Relaxed crystal structures

Y12MgNi6 (Im-3), relaxed in r2SCAN:
{"group": "Im-3", "cell": {"a": 9.781}, "sites": [["Y", "24g", 0, 0.1881, 0.3058], ["Mg", "2a", 0, 0, 0], ["Ni", "12e", 0.1198, 0, 0.5]]}

Pr12Ni6Zn (Im-3), relaxed in r2SCAN:
{"group": "Im-3", "cell": {"a": 10.065}, "sites": [["Pr", "24g", 0, 0.1855, 0.3058], ["Ni", "12e", 0.1207, 0, 0.5], ["Zn", "2a", 0, 0, 0]]}

Y12Co6Cu (Im-3), relaxed in r2SCAN:
{"group": "Im-3", "cell": {"a": 9.655}, "sites": [["Y", "24g", 0, 0.1925, 0.3003], ["Co", "12e", 0.1118, 0, 0.5], ["Cu", "2a", 0, 0, 0]]}

Y12Co6Bi (Im-3), relaxed in r2SCAN:
{"group": "Im-3", "cell": {"a": 9.759}, "sites": [["Y", "24g", 0, 0.195, 0.3049], ["Co", "12e", 0.1106, 0, 0.5], ["Bi", "2a", 0, 0, 0]]}

Sc12Ni6Bi (Im-3), relaxed in r2SCAN:
{"group": "Im-3", "cell": {"a": 9.055}, "sites": [["Sc", "24g", 0, 0.1896, 0.303], ["Ni", "12e", 0.131, 0, 0.5], ["Bi", "2a", 0, 0, 0]]}

Sc12MgNi6 (Im-3), relaxed in r2SCAN:
{"group": "Im-3", "cell": {"a": 9.065}, "sites": [["Sc", "24g", 0, 0.1887, 0.3004], ["Ni", "12e", 0.1287, 0, 0.5], ["Mg", "2a", 0, 0, 0]]}

Sc12Ni6Bi (R-3), relaxed in r2SCAN:
{"group": "R-3", "cell": {"a": 12.845, "c": 7.799}, "sites": [["Sc", "18f", 0.1639, 0.1393, 0.3298], ["Sc", "18f", 0.0396, 0.2663, 0.0716], ["Ni", "18f", 0.0838, 0.2993, 0.4282], ["Bi", "3a", 0, 0, 0]]}
